Relaxed structures from a DFT study of these cases:
- N on O's site with added F near the interface of amorphous Al2O3 on amorphous InGaZnO4
- N on O's site near the interface of amorphous Al2O3 on amorphous InGaZnO4

They can include metastable forms and reference structures, such as a clean host or a free molecule. Learned potentials proposed many of the starting structures, and made any amorphous part.

A periodic cell (Al52FGa20In20NO157Zn20, charge -2), relaxed in r2SCAN:
271
Lattice="11 0 0 0 11 0 0 0 25.6374" pbc="T T T"
O 7.579 9.456 0.192
O 0.296 9.891 0.248
Ga 8.291 3.697 0.279
In 2.559 3.905 0.479
O 5.662 7.143 0.59
Zn 6.915 0.217 0.65
Zn 3.599 0.466 0.714
Ga 5.69 5.263 1.027
O 8.974 5.3 0.97
O 5.841 3.198 1.135
In 3.556 7.462 1.117
O 1.372 7.681 1.13
In 9.408 9.059 1.058
In 10.949 6.107 1.162
O 3.841 5.317 1.328
O 3.039 2.164 1.594
O 9.078 2.642 1.586
O 3.341 9.711 1.579
Zn 10.977 2.87 1.666
O 0.396 0.945 1.751
Zn 1.47 9.598 1.882
O 5.663 0.26 2.181
O 0.912 4.459 2.18
O 8.801 10.562 2.442
Ga 5.718 2.055 2.519
O 9.606 7.477 2.514
O 6.408 5.537 2.787
Zn 8.424 5.729 2.821
Ga 10.368 0.256 3.103
O 4.236 7.578 3.12
Ga 2.783 1.987 3.399
Zn 8.822 2.77 3.513
O 0.368 9.663 3.509
In 4.313 9.819 3.482
O 7.117 1.946 3.717
O 1.032 6.697 3.699
O 4.52 2.624 3.816
Zn 4.868 4.623 3.797
O 2.841 0.281 4
Ga 1.292 4.856 4.002
Ga 10.675 7.91 3.978
O 6.2 9.165 3.971
O 9.267 4.521 4.138
In 7.369 10.827 4.116
O 1.547 2.97 4.31
Zn 2.83 7.115 4.349
In 6.012 7.172 4.332
O 10.072 1.426 4.476
O 3.154 5.161 4.54
Zn 1.62 10.18 5.037
O 3.014 8.856 5.145
O 7.888 6.848 5.183
O 6.031 4.199 5.294
Ga 5.77 2.328 5.434
O 5.943 0.464 5.594
O 8.694 10.072 5.56
Zn 0.27 2.917 5.77
In 8.04 4.774 5.779
O 10.565 8.018 5.761
O 0.877 4.954 5.959
F 7.658 2.299 6.172
O 4.973 6.833 6.174
In 2.907 4.148 6.422
In 9.743 0.572 6.496
O 4.231 2.412 6.606
In 8.651 8.222 6.681
O 0.84 10.812 6.682
Zn 0.312 6.57 6.873
In 3.859 8.334 7.018
Zn 2.841 1.013 7.134
O 1.669 2.598 7.234
O 9.997 2.577 7.157
O 4.074 10.442 7.382
Zn 5.725 5.515 7.485
O 1.754 7.819 7.643
In 6.343 10.906 7.574
N 7.469 4.657 7.735
O 6.991 8.877 7.809
Ga 0.86 9.449 7.94
O 8.372 0.521 8.115
O 4.042 4.594 8.101
O 9.76 6.838 8.074
In 8.068 2.709 8.362
O 6.077 1.88 8.622
Ga 4.457 2.787 8.572
O 10.15 9.361 8.613
In 0.304 3.071 8.839
Zn 8.516 5.587 9.019
O 4.17 8.401 9.124
O 3.36 1.255 9.212
Ga 3.888 10.302 9.282
O 5.857 6.243 9.364
O 1.965 9.868 9.412
O 9.463 3.841 9.634
O 10.947 1.226 9.749
Zn 2.243 7.734 9.664
In 6.321 8.241 9.712
Ga 9.966 7.849 9.839
O 5.702 10.432 9.867
In 9.346 10.959 9.949
O 1.766 3.94 10.013
Zn 1.655 0.589 10.206
O 8.25 7.135 10.286
O 4.605 3.466 10.416
Ga 4.673 5.334 10.374
O 0.52 7.052 10.448
Zn 6.148 1.306 10.541
O 8.068 1.495 10.626
O 3.19 6.462 10.809
Ga 2.937 3.027 11.191
O 9.731 9.331 11.205
In 9.23 2.886 11.6
In 1.271 5.403 11.568
O 2.245 1.444 11.793
Zn 7.541 6.266 11.946
O 3.385 9.399 11.865
Ga 4.233 7.541 12.011
O 5.888 8.526 12.005
O 10.975 3.759 12.149
O 5.434 5.963 12.074
O 5.255 1.253 12.248
O 8.135 4.515 12.406
Zn 5.04 10.363 12.355
O 2.867 4.265 12.528
O 10.161 1.197 12.822
Ga 9.792 8.896 12.974
Ga 0.98 1.335 13.103
O 8.307 7.712 13.244
Ga 2.283 9.157 13.339
Zn 4.371 4.905 13.438
O 0.558 8.292 13.429
O 3.253 7.385 13.538
Ga 5.944 2.046 13.711
O 0.675 5.595 13.682
Ga 6.711 8.448 13.77
O 7.784 2.2 13.887
Al 0.011 4.011 13.888
O 5.876 3.85 14.043
O 1.512 10.789 13.954
Al 7.772 4.058 14.065
O 6.278 10.204 14.084
O 1.021 2.656 14.364
O 9.482 9.914 14.487
Al 0.69 6.992 14.644
In 9.317 1.039 14.774
O 9.501 3.91 14.845
O 7.47 5.57 15.056
O 3.097 9.253 15.138
O 5.748 7.62 15.233
Al 3.656 7.53 15.338
O 5.326 1.45 15.404
O 4.135 5.714 15.363
O 10.227 7.224 15.583
Al 1.926 10.451 15.684
Al 6.208 10.935 15.68
Al 5.836 5.692 15.835
O 1.986 6.79 15.784
O 3.077 3.415 15.874
Al 9.822 8.968 15.941
Al 8.675 6.474 16.027
Al 1.397 2.55 16.122
Al 2.494 5.073 16.128
O 7.861 0.265 16.242
O 2.231 1.017 16.327
O 8.209 8.233 16.349
O 10.533 1.886 16.427
Al 4.602 2.76 16.431
O 0.713 4.28 16.427
O 0.419 9.684 16.391
Al 9.848 3.586 16.671
O 5.744 4.104 16.798
O 5.539 9.762 16.805
Al 6.527 8.223 16.928
O 8.075 2.796 17.213
O 8.927 5.146 17.206
O 3.976 7.687 17.303
O 6.641 6.4 17.379
Al 7.292 4.309 17.618
O 2.706 10.166 17.707
Al 7.919 1.145 17.773
Al 4.187 9.334 17.845
O 4.29 1.923 17.941
O 2.611 5.235 17.9
O 1.532 2.545 18.128
Al 0.947 9.579 18.108
Al 2.622 1.05 18.168
Al 2.754 6.904 18.348
O 10.275 3.487 18.53
Al 1.125 4.334 18.485
O 6.497 0.535 18.646
O 1.376 7.947 18.569
O 10.2 9.088 18.648
Al 10.89 1.8 18.723
O 6.769 8.512 18.711
O 9.328 0.818 18.782
O 0.855 0.197 18.874
O 0.096 5.755 18.856
Al 7.205 6.791 19.141
Al 9.457 5.036 19.224
O 7.467 4.723 19.33
Al 10.69 7.43 19.295
O 8.934 6.822 19.372
Al 5.12 1.499 19.472
O 4.558 9.345 19.632
Al 9.483 10.31 19.691
Al 6.388 9.967 19.788
O 3.339 0.871 19.901
O 3.46 6.773 19.969
O 1.835 4.271 20.303
O 5.95 6.384 20.339
O 5.995 2.788 20.438
O 0.429 1.899 20.508
O 7.989 10.183 20.527
Al 0.967 0.185 20.76
Al 6.155 4.612 20.761
Al 4.851 7.758 20.761
O 5.574 0.342 20.879
O 2.053 9.739 20.853
O 9.785 4.688 20.951
Al 2.939 5.464 21.02
O 0.121 7.446 21.019
Al 3.746 10.447 20.954
O 10.428 10.378 21.133
Al 1.313 3.027 21.449
O 6.211 8.765 21.461
O 4.369 4.551 21.582
Al 6.599 1.645 21.803
Al 0.079 5.755 21.828
Al 1.672 8.154 21.785
O 3.623 8.273 22.021
Al 7.598 9.6 22.144
O 8.267 2.31 22.227
O 1.857 6.271 22.164
O 7.193 4.838 22.274
Al 8.87 4.167 22.379
O 2.693 2.445 22.475
O 1.018 0.43 22.573
O 0.475 3.984 22.643
O 3.866 10.93 22.75
Al 4.141 3.369 22.885
Al 10.615 10.219 22.908
O 6.99 0.086 23.009
O 9.06 9.05 23
O 5.616 2.41 23.094
O 9.793 5.918 23.097
Al 2.482 0.858 23.328
O 0.771 8.828 23.288
O 5.025 6.411 23.524
Al 4.139 7.874 23.643
Al 6.578 5.739 23.68
Al 5.345 10.8 23.721
Al 9.277 7.436 23.771
Al 8.706 1.686 23.85
O 9.996 0.501 24.196
O 9.32 3.502 24.164
O 7.571 7.142 24.18
O 5.355 9.099 24.239
Al 0.098 3.914 24.329
O 4.051 3.478 24.649
O 2.827 7.987 24.774
O 2.174 0.524 24.989
Al 5.703 2.632 24.986
O 6.683 4.573 25.049
Al 1.051 8.368 25.028
O 7.499 1.932 25.149
O 5.18 0.809 25.169
O 1 5.128 25.204
O 10.261 7.652 25.231
Al 6.553 8.201 25.194
O 0.576 2.554 25.342
Al 0.465 0.723 25.529

A periodic cell (Al52FGa20In20NO157Zn20, charge +2), relaxed in r2SCAN:
271
Lattice="11 0 0 0 11 0 0 0 25.6374" pbc="T T T"
Ga 8.322 3.704 0.23
O 7.572 9.455 0.235
O 0.295 9.898 0.28
In 2.607 3.934 0.457
Zn 6.928 0.229 0.633
Zn 3.546 0.503 0.644
O 5.735 7.165 0.68
Ga 5.713 5.28 1.041
O 8.991 5.307 0.967
In 9.413 9.076 1.047
In 10.952 6.119 1.064
In 3.597 7.487 1.081
O 5.867 3.221 1.166
O 1.395 7.681 1.172
O 3.865 5.353 1.349
O 3.116 2.19 1.608
O 9.114 2.655 1.559
Zn 0.022 2.889 1.615
O 3.358 9.786 1.597
O 0.444 0.966 1.764
Zn 1.482 9.602 1.874
O 0.911 4.511 2.183
O 5.859 0.278 2.36
O 9.613 7.497 2.548
O 8.831 10.593 2.468
Ga 5.808 2.113 2.56
Zn 8.468 5.724 2.784
O 6.434 5.544 2.879
Ga 10.4 0.291 3.102
O 4.334 7.675 3.09
Ga 2.849 1.998 3.391
Zn 8.872 2.832 3.437
O 0.401 9.698 3.544
In 4.319 9.855 3.473
O 7.159 2.117 3.84
O 4.601 2.676 3.885
Zn 4.971 4.672 3.909
Ga 1.363 4.863 3.944
O 1.074 6.752 3.957
Ga 10.684 7.973 3.978
O 2.944 0.345 4.12
O 9.316 4.553 4.148
In 7.379 10.944 4.084
O 1.667 2.982 4.35
Zn 2.964 7.109 4.322
In 6.073 7.289 4.272
O 10.128 1.492 4.489
O 6.097 9.35 4.452
O 3.212 5.157 4.558
Zn 1.653 10.216 5.031
O 3.003 8.863 5.119
O 7.824 6.855 5.316
O 8.829 10.15 5.399
Ga 5.684 2.384 5.496
Zn 0.104 2.924 5.627
O 6.145 4.221 5.569
In 8.204 4.827 5.844
O 10.438 7.975 5.803
O 6.562 0.857 5.941
O 0.824 4.833 5.858
O 4.957 6.844 6.058
In 2.759 3.937 6.331
Zn 0.676 6.627 6.407
In 9.795 0.586 6.51
In 8.524 8.448 6.528
O 4.123 2.272 6.6
O 0.8 10.698 6.719
In 3.9 8.355 6.945
O 9.604 2.685 7.018
Zn 2.683 0.904 7.168
O 1.402 2.477 7.175
Zn 5.455 5.457 7.295
O 4.099 10.408 7.385
O 1.798 7.744 7.566
N 9.111 5.732 7.742
In 6.269 10.83 7.696
F 7.186 4.139 7.804
O 6.953 8.796 7.81
Ga 0.782 9.29 7.942
O 3.935 4.476 7.99
O 10.214 6.2 7.963
O 8.428 0.297 8.137
In 8.092 2.366 8.596
Ga 4.388 2.695 8.561
O 10.082 8.972 8.629
O 6.051 1.837 8.681
In 0.164 3.081 8.815
O 3.292 1.171 9.142
O 4.223 8.277 9.06
O 6.05 5.978 9.237
Ga 3.837 10.174 9.321
O 10.873 1.097 9.424
O 1.92 9.753 9.376
Zn 8.013 5.373 9.465
Zn 2.257 7.551 9.575
O 9.241 3.785 9.666
In 6.312 8.151 9.732
O 5.674 10.363 9.829
O 1.62 3.911 9.995
In 9.355 10.861 10.042
Zn 1.578 0.545 10.078
Ga 9.991 7.851 10.183
O 8.266 7.134 10.334
O 4.508 3.41 10.362
Ga 4.729 5.256 10.379
O 0.532 6.944 10.442
Zn 6.07 1.207 10.601
O 8.038 1.414 10.616
O 3.261 6.39 10.725
Ga 2.837 3.008 11.167
O 9.8 9.336 11.335
In 1.161 5.315 11.637
O 2.112 1.413 11.658
In 9.125 2.775 11.817
O 3.395 9.359 11.775
O 5.463 5.923 12.011
Ga 4.238 7.501 11.968
O 5.907 8.48 11.982
Zn 7.54 6.342 12.154
O 5.157 1.218 12.251
O 10.895 3.669 12.26
O 8.079 4.54 12.363
O 2.827 4.248 12.497
Zn 4.962 10.321 12.469
O 10.099 1.002 12.742
Ga 0.917 1.246 13.035
Ga 9.824 8.985 13.166
O 8.316 7.801 13.279
Ga 2.286 9.1 13.29
Zn 4.324 4.888 13.449
O 0.55 8.275 13.427
O 3.253 7.348 13.477
O 0.542 5.619 13.65
Ga 5.91 2.031 13.683
O 7.777 2.175 13.698
Ga 6.701 8.477 13.822
O 1.559 10.745 13.869
O 5.862 3.837 13.994
Al 7.725 4.068 14.045
Al 0.038 3.991 14.072
O 6.237 10.225 14.071
O 0.972 2.504 14.317
Al 0.629 6.991 14.669
O 9.51 9.948 14.673
In 9.299 1.065 14.804
O 9.402 3.776 14.828
O 7.462 5.608 15
O 3.158 9.248 15.056
O 5.727 7.624 15.221
O 4.132 5.708 15.321
Al 3.654 7.522 15.312
O 5.307 1.467 15.369
Al 1.985 10.447 15.614
O 1.986 6.789 15.725
O 10.212 7.25 15.66
Al 6.166 10.951 15.689
O 3.069 3.418 15.802
Al 5.83 5.71 15.822
O 0.653 4.269 16.046
Al 8.633 6.511 16.05
Al 1.408 2.523 16.065
Al 2.445 5.061 16.069
O 7.807 0.337 16.217
Al 9.851 8.987 16.177
O 2.264 1.007 16.284
O 8.171 8.262 16.348
O 0.533 9.656 16.34
Al 4.59 2.782 16.403
O 10.532 1.874 16.462
Al 9.808 3.574 16.661
O 5.75 4.115 16.753
O 5.532 9.757 16.799
Al 6.513 8.229 16.941
O 8.069 2.811 17.24
O 8.918 5.144 17.174
O 3.96 7.67 17.285
O 6.655 6.398 17.355
Al 7.276 4.325 17.619
O 2.76 10.181 17.689
Al 7.889 1.159 17.779
O 2.518 5.216 17.838
O 4.3 1.957 17.919
Al 4.203 9.309 17.86
O 1.54 2.583 18.038
Al 1.029 9.593 18.047
Al 2.648 1.065 18.126
Al 2.736 6.878 18.33
O 10.162 9.095 18.436
O 10.32 3.516 18.485
O 6.477 0.535 18.645
Al 10.886 1.788 18.622
Al 1.16 4.305 18.632
O 1.379 7.962 18.562
O 9.322 0.809 18.74
O 6.74 8.502 18.718
O 0.871 0.199 18.809
O 0.125 5.75 18.874
Al 7.209 6.789 19.146
Al 9.462 5.052 19.197
Al 10.702 7.439 19.247
O 7.468 4.753 19.325
O 8.95 6.845 19.31
Al 5.116 1.525 19.461
O 4.557 9.349 19.643
Al 9.482 10.284 19.612
Al 6.385 9.974 19.792
O 3.344 0.9 19.877
O 3.465 6.741 19.939
O 1.893 4.235 20.328
O 0.45 1.908 20.425
O 5.989 2.812 20.441
O 5.959 6.398 20.358
O 8.005 10.163 20.495
Al 0.976 0.191 20.692
Al 4.847 7.768 20.745
Al 6.16 4.63 20.777
O 2.084 9.76 20.846
O 5.577 0.361 20.882
O 9.773 4.715 20.927
Al 3.764 10.487 20.936
Al 2.955 5.473 21.049
O 0.109 7.484 20.983
O 10.46 10.329 21.041
Al 1.311 2.986 21.452
O 6.199 8.789 21.475
O 4.387 4.58 21.639
Al 6.603 1.664 21.791
Al 0.058 5.783 21.794
Al 1.674 8.166 21.758
O 3.614 8.216 22.018
O 1.822 6.273 22.143
Al 7.61 9.608 22.125
O 8.273 2.319 22.217
O 7.202 4.84 22.29
Al 8.885 4.162 22.364
O 0.989 0.466 22.512
O 2.698 2.442 22.492
O 0.441 3.955 22.609
Al 10.62 10.22 22.84
O 3.873 10.921 22.754
Al 4.152 3.356 22.895
O 7.024 0.1 23.018
O 9.076 9.063 22.978
O 5.618 2.379 23.114
O 9.812 5.925 23.096
Al 2.464 0.835 23.288
O 0.785 8.855 23.277
Al 4.149 7.901 23.642
Al 6.597 5.747 23.691
O 5.044 6.438 23.656
Al 9.294 7.45 23.748
Al 5.364 10.82 23.722
Al 8.687 1.652 23.827
O 10.005 0.493 24.187
O 9.33 3.496 24.169
O 7.598 7.15 24.191
Al 0.115 3.896 24.298
O 5.362 9.12 24.263
O 4.082 3.474 24.668
O 2.837 8.032 24.792
O 2.143 0.501 24.951
Al 5.725 2.637 24.997
Al 1.062 8.405 25.014
O 6.703 4.579 25.072
O 5.206 0.798 25.225
O 7.51 1.934 25.16
O 1.031 5.107 25.182
O 10.285 7.666 25.224
Al 6.562 8.197 25.191
O 0.599 2.554 25.341
Al 0.444 0.723 25.501

A periodic cell (Al52FGa20In20NO157Zn20, charge +2), relaxed in r2SCAN:
271
Lattice="11 0 0 0 11 0 0 0 25.6374" pbc="T T T"
Ga 8.322 3.674 0.297
O 7.581 9.451 0.251
O 0.292 9.891 0.272
In 2.574 3.893 0.471
Zn 6.922 0.216 0.68
Zn 3.567 0.502 0.682
O 5.701 7.167 0.658
Ga 5.802 5.295 0.987
O 8.972 5.279 1.051
In 10.943 6.113 1.125
In 3.577 7.487 1.109
In 9.417 9.06 1.083
O 5.915 3.206 1.162
O 1.398 7.675 1.152
O 3.924 5.267 1.432
O 3.122 2.187 1.648
O 9.088 2.625 1.644
O 3.349 9.793 1.631
Zn 10.991 2.874 1.656
O 0.422 0.954 1.771
Zn 1.471 9.597 1.866
O 0.918 4.476 2.183
O 5.833 0.284 2.363
O 8.817 10.548 2.531
Ga 5.832 2.108 2.573
O 9.639 7.485 2.563
O 6.405 5.504 2.846
Zn 8.472 5.711 2.902
Ga 10.384 0.289 3.122
O 4.254 7.619 3.098
Zn 4.54 4.737 3.307
Ga 2.863 2.013 3.44
Zn 8.861 2.835 3.543
O 0.406 9.702 3.523
In 4.292 9.838 3.515
O 1.077 6.72 3.819
O 7.154 2.076 3.873
O 4.62 2.779 3.865
Ga 1.249 4.861 3.986
Ga 10.73 7.955 3.999
O 2.986 0.385 4.218
O 9.399 4.536 4.234
In 6.066 7.234 4.203
In 7.404 10.867 4.177
O 1.602 2.963 4.342
Zn 2.916 7.101 4.432
O 6.083 9.292 4.371
O 3.128 5.118 4.55
O 10.077 1.411 4.557
Zn 1.621 10.22 5.011
O 7.856 6.853 5.182
O 2.984 8.888 5.159
Ga 5.786 2.423 5.434
Zn 0.093 2.844 5.643
O 8.714 10.058 5.641
O 6.458 4.104 5.78
O 10.608 8.079 5.808
O 6.489 0.812 5.916
O 0.801 4.82 5.924
O 4.778 6.838 5.88
In 8.387 4.955 6.001
In 2.736 3.962 6.33
O 4.178 2.38 6.575
In 9.771 0.487 6.655
Zn 0.331 6.5 6.698
In 8.645 8.198 6.707
O 0.833 10.719 6.72
Zn 5.333 5.252 6.828
In 3.916 8.338 6.978
Zn 2.788 0.871 7.066
O 1.491 2.436 7.146
O 9.652 2.645 7.058
O 9.47 6.13 7.405
O 4.178 10.395 7.376
O 1.801 7.632 7.569
In 6.396 10.874 7.716
Ga 0.792 9.216 7.802
O 6.997 8.86 7.872
O 3.973 4.542 8.094
N 6.424 6.217 8.14
F 7.529 4.389 8.182
O 8.476 0.357 8.373
Ga 4.41 2.673 8.514
O 10.114 8.866 8.487
O 6.114 1.925 8.621
In 8.174 2.455 8.647
In 0.325 3.014 8.793
O 3.322 1.144 9.096
O 4.321 8.306 9.117
Zn 8.971 5.546 9.18
O 5.907 6.266 9.274
O 1.942 9.68 9.301
Ga 3.882 10.181 9.285
O 10.951 1.054 9.414
Zn 2.125 7.596 9.55
O 9.564 3.781 9.705
In 6.448 8.435 9.834
O 5.679 10.499 9.906
Zn 1.639 0.46 10.034
O 1.74 3.888 10.007
Ga 9.971 7.967 10.112
Ga 4.397 5.199 10.158
O 8.3 7.095 10.226
O 4.521 3.342 10.35
O 0.368 6.826 10.318
In 9.416 0.178 10.449
Zn 6.004 1.411 10.586
O 7.963 1.686 10.693
O 3.077 6.416 10.697
Ga 2.872 2.941 11.214
O 9.754 9.356 11.323
O 2.147 1.335 11.638
In 1.179 5.303 11.609
O 5.369 5.901 11.75
In 9.175 2.976 11.801
O 3.423 9.365 11.758
Ga 4.23 7.502 11.863
Zn 7.465 6.343 11.959
O 5.938 8.462 11.978
O 5.162 1.261 12.284
O 0.014 3.619 12.295
O 8.153 4.657 12.425
Zn 4.99 10.356 12.433
O 10.093 0.978 12.498
O 2.861 4.225 12.5
Ga 0.9 1.213 12.967
Ga 9.823 8.915 13.142
O 8.308 7.774 13.222
Ga 2.315 9.092 13.27
Zn 4.389 4.928 13.357
O 3.322 7.347 13.432
O 0.57 8.249 13.378
O 0.562 5.61 13.622
Ga 5.957 2.068 13.692
O 7.832 2.21 13.723
Ga 6.722 8.466 13.822
O 1.53 10.72 13.842
O 5.912 3.882 13.951
Al 0.091 3.984 14.106
Al 7.767 4.119 14.066
O 6.255 10.22 14.059
O 0.87 2.386 14.333
Al 0.646 6.979 14.641
O 9.534 9.971 14.606
In 9.314 1.085 14.8
O 9.435 3.804 14.84
O 7.477 5.621 15.036
O 3.144 9.235 15.038
O 5.739 7.624 15.217
O 4.153 5.695 15.29
Al 3.675 7.511 15.283
O 5.355 1.484 15.371
O 10.219 7.265 15.617
Al 1.97 10.438 15.591
O 2.007 6.775 15.686
Al 6.188 10.949 15.68
O 3.08 3.389 15.778
Al 5.838 5.712 15.827
O 0.695 4.251 15.985
Al 2.478 5.046 16.04
Al 1.417 2.497 16.062
Al 8.654 6.516 16.063
Al 9.853 9.006 16.119
O 7.835 0.323 16.215
O 2.273 0.986 16.278
O 8.186 8.277 16.33
O 0.517 9.669 16.339
Al 4.6 2.774 16.407
O 10.523 1.868 16.478
Al 9.8 3.564 16.671
O 5.755 4.117 16.753
O 5.539 9.757 16.789
Al 6.527 8.234 16.941
O 8.074 2.812 17.236
O 8.939 5.147 17.183
O 3.973 7.661 17.27
O 6.671 6.404 17.361
Al 7.284 4.332 17.621
O 2.762 10.167 17.689
Al 7.904 1.155 17.781
O 2.526 5.207 17.814
O 4.305 1.947 17.919
Al 4.209 9.301 17.854
O 1.55 2.579 18.026
Al 2.653 1.048 18.128
Al 1.026 9.589 18.051
Al 2.749 6.868 18.319
O 10.337 3.515 18.482
O 1.39 7.951 18.54
O 10.187 9.098 18.477
O 6.489 0.534 18.64
Al 10.897 1.785 18.635
Al 1.181 4.299 18.643
O 6.76 8.507 18.714
O 0.886 0.202 18.813
O 9.332 0.812 18.753
O 0.143 5.745 18.878
Al 9.477 5.052 19.204
Al 7.222 6.793 19.152
O 7.481 4.751 19.325
O 8.964 6.842 19.309
Al 10.719 7.44 19.252
Al 5.127 1.521 19.465
O 4.567 9.341 19.638
Al 9.493 10.287 19.633
Al 6.394 9.972 19.796
O 3.35 0.895 19.878
O 3.471 6.732 19.933
O 1.907 4.227 20.335
O 0.467 1.91 20.433
O 6.003 2.805 20.447
O 5.966 6.394 20.353
O 8.012 10.167 20.504
Al 0.992 0.191 20.704
Al 4.854 7.763 20.745
Al 6.172 4.624 20.779
O 2.093 9.753 20.848
O 5.581 0.357 20.878
O 9.789 4.712 20.932
Al 3.773 10.485 20.939
O 0.125 7.482 20.985
Al 2.966 5.47 21.054
O 10.469 10.342 21.06
Al 1.318 2.987 21.472
O 6.21 8.781 21.468
O 4.398 4.576 21.641
Al 6.612 1.659 21.809
Al 0.066 5.785 21.803
Al 1.683 8.164 21.767
O 3.623 8.206 22.021
O 1.831 6.265 22.149
Al 7.614 9.607 22.133
O 8.285 2.324 22.238
O 7.219 4.843 22.283
Al 8.902 4.167 22.378
O 1.012 0.463 22.523
O 2.707 2.452 22.515
O 0.437 3.951 22.628
O 3.88 10.921 22.757
Al 4.16 3.369 22.917
Al 10.632 10.225 22.858
O 7.013 0.095 23.013
O 9.082 9.066 22.988
O 5.625 2.39 23.127
O 9.81 5.929 23.096
Al 2.48 0.84 23.308
O 0.791 8.845 23.285
O 5.05 6.419 23.641
Al 4.157 7.884 23.648
Al 6.613 5.75 23.679
Al 5.366 10.812 23.732
Al 9.298 7.453 23.763
Al 8.716 1.678 23.852
O 10.025 0.507 24.193
O 9.337 3.504 24.204
O 7.599 7.154 24.198
Al 0.118 3.908 24.324
O 5.367 9.111 24.26
O 4.088 3.482 24.695
O 2.848 8.01 24.798
O 2.16 0.516 24.974
Al 5.735 2.618 25.009
Al 1.06 8.381 25.022
O 6.729 4.586 25.061
O 5.209 0.792 25.228
O 7.526 1.925 25.175
O 1.034 5.122 25.204
O 10.279 7.65 25.241
Al 6.568 8.205 25.197
O 0.609 2.564 25.369
Al 0.455 0.721 25.519
